Relaxed crystal structures

Bi3OTe3 (P63/m), relaxed in r2SCAN+rVV10:
{"group": "P6_3/m", "cell": {"a": 8.992, "c": 6.479}, "sites": [["Bi", "6h", 0.1086, 0.4019, 0.25], ["O", "2c", "1/3", "2/3", 0.25], ["Te", "6h", 0.3808, 0.296, 0.25]]}

Ta3AsTe3 (P63/m), relaxed in PBEsol:
{"group": "P6_3/m", "cell": {"a": 10.335, "c": 3.497}, "sites": [["Ta", "6h", 0.5044, 0.1232, 0.25], ["As", "2c", "1/3", "2/3", 0.25], ["Te", "6h", 0.326, 0.2716, 0.25]]}
